Relaxed structures: amorphous Al63Sr21K16 oxide

A learned potential made each cell by melting and quenching, and DFT then relaxed it at 0 K.

A cell of the glass, with its volume free (Al27K7O53Sr9), relaxed in r2SCAN+rVV10:
96
Lattice="11.1657 0 0 0 11.1657 0 0 0 11.1657" pbc="T T T"
Al 5.398 3.719 0.121
O 0.111 7.037 0.156
O 5.309 2.036 0.304
O 2.07 2.524 0.254
Sr 2.13 5.121 0.411
Al 4.896 0.343 0.455
O 10.648 2.045 0.533
Al 8.931 2.295 0.509
K 8.382 7.811 0.501
O 1.985 9.19 0.805
O 8.292 3.948 0.869
O 6.1 10.377 1.039
Al 0.46 8.383 1.204
O 3.75 6.928 1.281
O 10.365 9.579 1.276
O 8.534 0.791 1.389
Sr 1.317 0.565 1.648
O 5.601 4.486 1.731
O 3.761 0.311 1.837
Al 2.868 8.262 2.036
Al 7.075 0.076 2.16
Al 7.411 4.706 2.223
Al 9.534 10.707 2.319
Al 4.454 5.735 2.352
O 7.548 6.401 2.511
Sr 4.052 2.545 2.638
O 3.006 4.771 2.661
O 1.215 7.795 2.783
O 6.234 1.393 2.896
O 3.924 9.017 3.144
O 8.07 10.047 3.053
O 10.608 0.356 3.384
Al 4.017 10.719 3.432
O 7.881 3.661 3.63
O 4.979 6.315 3.843
O 1.7 2.806 3.943
Sr 6.324 8.36 3.962
Sr 10.262 2.569 4.063
Al 2.092 4.499 4.128
K 9.482 6.447 4.101
Al 6.804 2.354 4.214
O 2.642 0.262 4.311
O 0.728 5.528 4.409
Al 1.11 7.272 4.519
O 5.276 10.607 4.679
O 5.357 3.069 4.895
Al 1.929 1.586 5.246
Al 3.984 6.442 5.261
O 2.633 7.514 5.293
O 7.6 1.271 5.35
O 3.266 4.795 5.49
O 11.1 8.095 5.53
K 6.91 5.156 5.648
Sr 9.941 10.438 5.685
Al 6.47 11.114 5.849
O 0.323 1.713 5.963
Al 4.217 3.388 6.176
O 5.269 7.133 6.173
O 7.455 9.671 6.199
Sr 3.141 9.78 6.198
O 3.016 2.179 6.48
O 9.322 6.301 6.703
Al 10.52 7.536 7.125
K 0.829 4.35 7.316
O 5.727 0.53 7.362
O 1.373 10.755 7.406
Al 0.296 0.96 7.619
O 9.752 0.628 7.668
O 4.872 3.847 7.715
Sr 7.81 1.951 7.803
Al 5.387 7.57 7.815
O 9.605 8.841 7.849
Al 7.894 9.068 7.809
O 4.696 9.147 8.049
O 7.867 4.392 8.122
Al 8.349 6.059 8.112
O 7.162 7.418 8.138
O 0.301 6.799 8.425
Al 5.542 10.55 8.682
O 0.84 2.001 8.937
O 4.557 6.554 8.918
Sr 3.349 1.979 9.112
Al 4.977 4.91 9.077
O 7.168 10.017 9.094
K 2.06 8.83 9.274
O 9.042 5.879 9.793
Al 10.822 6.087 9.906
O 8.465 2.506 10.011
Al 8.107 4.25 9.981
K 9.572 10.781 9.983
O 4.462 11.069 9.977
O 0.295 4.468 10.146
O 6.398 4.668 10.202
O 3.972 4.203 10.351
Al 0.576 2.744 10.508
K 5.26 8.292 10.851

A cell of the glass, with its volume free (Al29K7O57Sr10), relaxed in r2SCAN+rVV10:
103
Lattice="11.4559 0 0 0 11.4559 0 0 0 11.4559" pbc="T T T"
O 7.969 11.345 0.18
Al 9.167 3.354 0.489
Sr 3.937 4.092 0.529
Al 7.436 6.277 0.521
O 1.718 5.166 0.606
O 2.076 8.122 0.645
O 6.927 7.964 0.881
O 2.905 10.848 0.873
O 10.845 3.466 0.999
Al 3.745 0.912 1.051
O 5.434 0.589 1.395
Al 1.816 9.654 1.534
Al 2.107 6.567 1.571
O 0.285 10.492 1.666
Sr 4.799 8.714 1.775
O 8.202 2.997 1.891
O 3.194 2.149 2.139
K 8.763 9.772 2.13
O 3.794 6.295 2.157
O 7.894 5.916 2.259
O 5.674 4.037 2.523
Al 7.4 4.279 2.788
K 10.18 1.585 2.946
O 1.025 6.813 2.947
K 10.649 5.02 3.205
O 2.455 9.226 3.169
Sr 6.339 1.698 3.312
Al 4.742 5.316 3.31
Al 7.55 6.886 3.778
Al 3.178 2.432 3.851
Al 1.808 7.856 4.079
Sr 0.894 10.998 4.114
O 3.535 4.234 4.168
O 5.965 6.198 4.227
O 7.306 8.619 4.184
O 1.526 1.981 4.311
O 7.76 3.857 4.447
O 9.87 10.571 4.44
O 4.414 1.515 4.668
O 8.956 6.467 4.734
O 8.189 1.288 5.038
O 2.907 6.845 5.04
O 10.481 3.003 5.299
O 0.826 8.603 5.381
Al 8.734 2.887 5.533
Al 2.804 5.104 5.494
Sr 9.871 8.421 5.577
Al 8.774 11.24 5.58
Al 0.713 2.722 5.654
Al 6.721 8.8 5.849
O 1.41 4.288 6.045
O 2.429 10.754 6.113
O 5.052 8.555 6.171
O 7.13 10.542 6.33
Sr 4.706 0.09 6.429
Sr 7.334 5.466 6.507
Al 3.867 7.342 6.504
K 10.788 5.564 6.687
O 3.938 5.516 6.829
Al 1.715 9.252 6.752
O 0.773 1.572 7.009
O 7.812 7.989 6.956
O 8.466 3.339 7.191
O 9.503 10.714 7.164
Al 1.795 0.274 7.47
O 2.683 8.082 7.55
O 0.84 10.267 7.97
Al 7.864 10.617 8
Al 4.36 4.492 8.232
O 4.45 2.772 8.294
Sr 10.46 2.434 8.444
O 8.963 6.036 8.371
O 3.174 0.373 8.506
O 6.035 5.043 8.502
O 10.243 8.489 8.505
Al 10.625 10.181 8.466
Al 8.568 7.816 8.594
O 8.024 0.673 8.786
Sr 7.043 2.914 9.158
O 7.714 9.377 9.212
Al 4.06 1.531 9.485
K 1.748 6.702 9.583
O 3.8 5.26 9.705
O 5.603 7.683 9.665
K 3.542 9.44 9.811
O 10.465 11.278 9.848
Al 5.417 6.009 9.879
O 0.625 3.114 10.044
O 5.647 1.04 10.057
Al 9.349 5.835 10.051
Al 8.883 0.524 10.327
O 11 5.74 10.487
O 8.399 7.302 10.485
O 9.126 2.242 10.593
Al 6.739 8.623 10.625
O 3.263 1.796 11.018
Al 0.376 4.36 11.243
O 8.519 4.849 11.245
O 5.633 9.88 11.179
K 10.8 8.462 11.331
Al 6.226 0.028 11.383
Sr 0.846 1.144 11.408
O 5.987 5.453 11.411

A cell of the glass, with its volume free (Al29K7O56Sr9), relaxed in r2SCAN+rVV10:
101
Lattice="11.3159 0 0 0 11.3159 0 0 0 11.3159" pbc="T T T"
Sr 5.088 2.179 0.198
O 1.399 5.204 0.161
Al 9.033 2.942 0.333
K 6.412 5.9 0.37
O 7.694 1.764 0.502
O 8.688 4.61 0.674
O 2.322 0.42 0.817
Sr 1.139 2.835 0.792
O 8.044 9.977 0.778
O 11.253 10.048 0.811
O 9.543 7.408 0.983
Sr 0.748 7.281 1.197
O 4.077 5.056 1.289
Sr 5.503 9.18 1.267
Al 7.645 0.261 1.494
O 10.188 2.39 1.571
O 5.878 0.194 1.665
Al 9.35 5.803 1.772
Al 1.219 10.76 1.803
O 4.684 2.379 2.487
O 10.911 5.477 2.534
O 1.696 9.193 2.458
Al 3.81 6.03 2.681
O 4.228 7.712 2.656
O 8.793 0.304 2.822
O 8.1 6.163 2.914
O 0.493 0.535 2.964
Al 10.231 1.3 2.975
O 2.045 3.662 3.039
Sr 8.868 8.996 2.972
Al 4.979 0.754 3.096
O 2.124 6.478 3.286
Al 2.762 8.291 3.442
Al 3.735 3.397 3.508
K 7.563 3.398 3.473
Al 0.995 5.033 3.469
O 6.694 9.31 3.59
O 3.796 10.908 3.576
O 4.488 4.977 3.929
O 6.102 0.704 4.476
Al 8.342 6.273 4.615
O 10.267 1.865 4.68
K 0.067 10.003 4.652
Al 6.335 10.247 4.945
O 3.788 2.494 4.981
O 2.502 8.894 5.048
O 9.28 7.702 5.051
O 0.736 4.69 5.163
Al 3.314 10.463 5.179
Sr 1.427 2.166 5.302
O 9.166 4.91 5.388
O 6.825 6.032 5.382
Al 5.195 5.57 5.452
Al 6.752 1.24 6.023
O 4.869 9.864 5.998
O 2.175 0.041 6.116
K 1.79 6.802 6.109
O 4.259 6.851 6.08
O 7.591 10.947 6.146
Al 9.553 2.166 6.208
O 7.87 2.529 6.153
Al 10.688 4.945 6.189
Al 4.357 2.741 6.605
O 5.247 4.264 6.648
Al 9.622 7.724 6.791
Al 4.505 8.304 6.947
O 10.079 9.454 6.967
O 10.825 6.438 7.112
O 5.465 1.48 7.155
O 10.501 3.399 7.182
Sr 7.568 4.792 7.287
Al 8.862 10.652 7.401
O 2.892 2.915 7.514
O 9.82 0.96 7.603
Sr 1.154 9.855 7.567
O 8.32 7.239 7.852
O 3.096 8.475 8.044
K 3.433 5.41 8.145
O 5.752 8.406 8.127
Sr 5.275 10.806 8.541
Al 10.667 2.408 8.695
O 7.794 10.148 8.689
Al 7.352 8.377 8.776
Al 2.659 2.47 9.163
O 0.924 2.339 9.408
O 3.595 1.035 9.695
O 1.158 10.744 9.714
K 10.608 6.058 9.763
Al 3.089 8.195 9.829
O 9.581 2.833 9.964
O 10.011 8.938 9.998
O 3.407 3.668 10.275
O 1.375 8.131 10.289
K 9.492 0.191 10.406
O 3.749 6.661 10.359
O 7.328 7.929 10.475
Al 0.26 9.463 10.527
O 3.793 9.697 10.527
Al 2.678 11.105 10.551
Al 3.092 5.214 11.145
Al 8.777 8.595 11.195

A cell of the glass, with its volume free (Al28K8O55Sr9), relaxed in r2SCAN+rVV10:
100
Lattice="11.335 0 0 0 11.335 0 0 0 11.335" pbc="T T T"
O 6.4 0.855 0.034
K 8.857 10.667 0.181
O 4.108 8.442 0.287
K 1.634 3.481 0.595
Al 10.21 5.652 0.714
O 6.596 9.523 0.733
O 3.808 5.036 0.786
O 10.002 7.52 0.973
Al 5.389 5.681 1.239
Sr 4.923 2.638 1.49
K 8.53 2.802 1.453
Al 6.157 11.083 1.547
Al 5.268 8.607 1.562
O 4.436 0.295 1.748
O 0.477 5.85 1.856
O 6.203 4.491 2.259
O 9.598 4.934 2.252
O 5.29 7.032 2.331
Al 11.123 7.505 2.411
O 7.474 0.468 2.561
O 0.3 2.975 2.68
K 7.907 6.784 2.655
O 1.38 8.171 2.709
O 5.592 9.637 2.954
O 3.025 2.179 3.061
Al 11.098 4.623 3.094
Al 3.383 0.444 3.155
K 10.83 0.597 3.431
Sr 3.178 6.385 3.354
O 1.936 10.859 3.457
Al 1.672 2.951 3.748
O 10.04 7.834 3.7
Al 7.473 1.452 4.007
Al 6.158 4.27 3.989
Al 1.834 9.223 4.049
O 6.006 2.468 4.122
O 1.571 4.733 4.119
O 8.908 2.4 4.19
K 8.131 9.662 4.385
Al 4.848 9.624 4.515
O 4.393 0.035 4.572
O 3.415 8.599 4.629
O 7.582 4.984 4.714
O 4.701 4.915 4.753
O 10.547 4.66 4.894
Al 8.915 3.904 5.092
O 1.113 2.619 5.41
O 7.121 0.616 5.508
O 0.905 8.853 5.532
Al 5.398 1.105 5.558
Al 0.92 4.403 5.776
Sr 10.419 7.077 5.793
O 5.96 9.203 5.771
O 11.119 0.176 6.043
Al 4.264 4.099 6.228
O 4.343 2.35 6.298
K 6.366 6.714 6.422
Al 0.767 1.458 6.646
O 2.628 4.563 6.719
Al 0.063 9.906 6.659
O 8.592 3.581 6.802
O 9.829 9.107 6.921
O 5.036 0.163 7.194
O 0.35 5.371 7.207
Sr 8.847 1.035 7.297
O 5.507 4.424 7.43
Sr 2.824 8.323 7.36
Al 5.862 9.94 7.366
O 2.226 1.321 7.711
Al 3.989 1.432 7.793
Al 7.134 3.808 7.798
O 11.168 2.241 7.951
O 1.091 9.933 8.087
Al 1.79 5.104 8.223
O 7.418 10.024 8.174
O 4.859 8.885 8.323
Al 9.041 9.479 8.45
O 7.185 2.226 8.617
Sr 10.061 4.436 8.828
O 7.65 5.135 8.832
O 2.686 6.381 8.95
Al 1.229 2.027 9.045
O 9.961 10.844 9.092
O 1.707 3.711 9.347
O 4.461 1.971 9.399
Al 0.314 10.539 9.567
Sr 4.353 4.631 9.691
O 9.033 8.214 9.655
Al 6.169 1.933 10.018
Sr 6.385 8.293 10.039
O 1.023 0.732 10.189
Al 7.421 4.882 10.549
O 11.124 6.18 10.466
Al 10.452 7.832 10.597
O 0.328 9.109 10.627
K 3.57 10.805 10.662
O 6.3 3.526 10.813
O 9.063 4.66 11.075
O 6.385 6.14 11.194
Sr 2.154 7.206 11.272

A cell of the glass, with its volume free (Al29K7O57Sr10), relaxed in r2SCAN+rVV10:
103
Lattice="11.4983 0 0 0 11.4983 0 0 0 11.4983" pbc="T T T"
O 7.304 6.367 0.023
Al 6.444 7.851 0.249
Sr 9.16 1.363 0.291
O 0.523 4.995 0.254
O 7.544 9.178 0.396
O 9.197 4.188 0.754
O 1.841 10.927 0.782
Sr 0.561 8.943 0.981
Al 6.212 2.656 1.159
Al 7.875 5.247 1.261
O 9.715 10.669 1.432
Al 2.888 2.357 1.488
Al 3.492 7.645 1.465
K 5.759 11.116 1.472
O 9.973 7.912 1.635
Al 8.782 9.211 1.582
O 5.35 7.73 1.746
O 4.571 2.408 1.806
O 6.613 4.212 1.847
O 7.403 1.584 1.909
Al 1.125 5.243 1.863
O 2.552 6.295 1.982
O 1.714 3.585 2.249
O 2.985 9.091 2.325
O 10.712 1.555 2.636
Al 2.076 10.933 2.551
O 2.128 1.237 2.66
O 8.444 5.851 2.856
Al 10.532 11.277 2.854
O 11.381 5.8 2.993
Al 9.908 6.783 3.013
Al 0.756 2.294 3.112
O 7.886 8.882 3.086
O 0.503 10.361 3.052
Sr 8.572 3.069 3.274
Al 6.293 8.134 3.298
K 4.636 4.868 3.441
O 5.524 9.667 3.834
Al 3.784 9.382 3.858
O 2.994 10.852 4.117
K 1.079 7.715 4.165
O 9.711 10.829 4.33
Al 8.877 9.306 4.542
O 5.933 7.093 4.638
O 9.86 7.793 4.579
O 0.776 2.455 4.824
O 3.389 8.072 4.898
Sr 3.318 1.484 4.98
K 7.869 5.747 5.493
Al 6.142 10.239 5.485
O 5.838 0.445 5.656
O 7.798 2.838 5.67
O 7.75 9.628 5.81
Al 4.795 7.68 5.869
Sr 11.184 0.502 5.997
O 4.923 3.073 6.079
Al 6.325 2.018 6.215
Sr 0.481 4.172 6.397
O 5.088 9.308 6.536
O 2.059 0.304 6.612
O 1.26 6.802 6.704
Sr 2.381 9.477 6.73
O 9.679 4.438 7
Sr 10.549 7.712 7.042
O 4.32 6.613 7.151
Al 8.555 2.984 7.296
O 2.677 4.38 7.368
O 11.384 9.945 7.518
Al 4.143 3.447 7.622
Al 2.657 6.136 7.559
O 9.655 1.686 7.691
O 6.835 1.901 7.936
Al 2.08 1.127 8.114
O 8.439 6.808 8.073
K 8.415 10.888 8.09
O 0.725 2.231 8.201
O 3.557 1.962 8.353
K 5.106 11.372 8.391
Al 9.133 5.263 8.479
O 7.923 4.006 8.758
O 5.188 4.104 8.871
Sr 6.1 6.362 8.884
O 3.039 8.883 8.919
Al 10.77 1.711 9.064
Al 0.247 10.382 9.195
Al 6.52 3.035 9.313
O 2.208 6.23 9.273
O 1.738 11.422 9.406
O 10.532 0.059 9.721
O 10.311 5.453 9.706
Al 1.942 7.831 9.818
Sr 1.849 3.868 9.927
O 0.443 8.785 10.015
Al 4.029 9.162 10.335
O 10.702 2.784 10.425
K 9.427 7.736 10.431
O 5.474 8.21 10.357
O 4.15 10.834 10.764
O 6.582 2.41 10.92
Al 2.622 0.219 10.96
Al 10.492 4.41 11.101
O 2.579 1.951 11.326
O 2.907 8.106 11.352

A cell of the glass, with its volume free (Al29K7O57Sr10), relaxed in r2SCAN+rVV10:
103
Lattice="11.5008 0 0 0 11.5008 0 0 0 11.5008" pbc="T T T"
Sr 4.085 3.5 0.094
O 1.172 9.559 0.063
O 10.07 10.697 0.264
O 3.761 8.787 0.356
O 5.561 1.265 0.563
O 7.315 4.246 0.583
Al 1.24 1.596 0.694
O 9.412 2.786 0.738
Sr 9.603 7.971 0.764
O 0.819 3.285 0.92
O 10.17 5.396 0.865
O 2.876 1.318 1.1
O 6.086 6.663 1.235
Sr 1.391 5.591 1.637
Al 10.801 2.884 1.739
Al 4.393 0.853 1.836
Sr 7.401 2.132 1.94
Al 6.906 5.316 1.934
Al 10.38 11.161 1.939
O 0.018 1.09 1.98
Sr 5.386 8.772 2.194
O 3.396 4.409 2.279
Sr 1.897 9.888 2.304
O 8.971 0.324 2.64
Al 9.945 5.448 2.611
O 10.916 9.64 2.647
O 4.048 10.867 2.661
O 10.9 6.878 2.768
O 7.796 9.006 2.792
O 8.281 6.064 2.897
O 6.234 4.216 3.069
O 4.793 1.985 3.187
O 10.477 3.862 3.171
O 6.484 0.079 3.401
Al 4.576 3.779 3.365
Al 7.948 10.679 3.468
O 1.5 7.99 3.767
Al 11.171 8.269 3.818
Al 7.956 7.578 3.864
K 1.932 2.158 4.093
Al 3.875 10.628 4.433
O 4.376 8.969 4.453
Al 5.767 1.163 4.554
O 2.148 10.874 4.606
O 6.527 7.252 4.799
O 9.422 7.944 4.751
O 4.214 3.738 5.055
O 8.476 10.649 5.12
K 9.714 1.97 5.33
Al 2.004 7.359 5.297
O 11.314 9.373 5.324
O 4.571 0.3 5.518
K 7.177 4.664 5.512
O 3.593 6.523 5.47
Al 5.007 7.74 5.492
Al 9.577 9.447 5.666
O 6.71 1.939 5.804
O 0.747 6.32 5.868
Al 1.27 10.165 5.908
Al 3.586 4.882 6.179
O 2.17 8.697 6.58
O 2.131 4.03 6.719
Al 0.606 4.876 6.787
O 10.723 3.819 6.873
Sr 4.468 2.21 7.098
O 0.719 11.299 7.084
O 4.957 8.159 7.189
Sr 7.597 0.117 7.351
O 9.448 9.69 7.368
O 4.754 4.666 7.524
O 8.422 5.297 7.707
Al 3.349 8.125 7.824
K 11.163 7.827 7.866
Al 10.689 10.902 7.912
O 9.778 0.863 8.024
K 7.483 7.663 8.102
Al 9.896 4.607 8.246
O 2.838 6.509 8.388
K 0.704 2.335 8.515
O 0.149 5.399 8.569
Al 4.042 5.272 8.999
Sr 6.962 3.912 9.073
K 2.65 11.464 9.181
O 11.27 10.007 9.274
O 3.214 8.914 9.399
O 7.152 1.372 9.503
O 4.541 2.162 9.508
Al 1.581 5.775 9.531
O 9.438 3.835 9.775
O 2.7 4.488 9.888
O 5.086 10.868 9.981
O 5.342 5.497 10.136
Al 5.621 0.99 10.274
Sr 9.378 1.345 10.332
O 6.144 8.231 10.379
Al 4.762 9.241 10.398
O 0.651 0.802 10.748
O 8.188 6.269 10.762
Al 0.045 10.628 10.822
O 1.499 6.887 10.875
Al 2.309 8.442 10.906
Al 6.456 6.626 10.996
Al 8.967 4.588 11.36
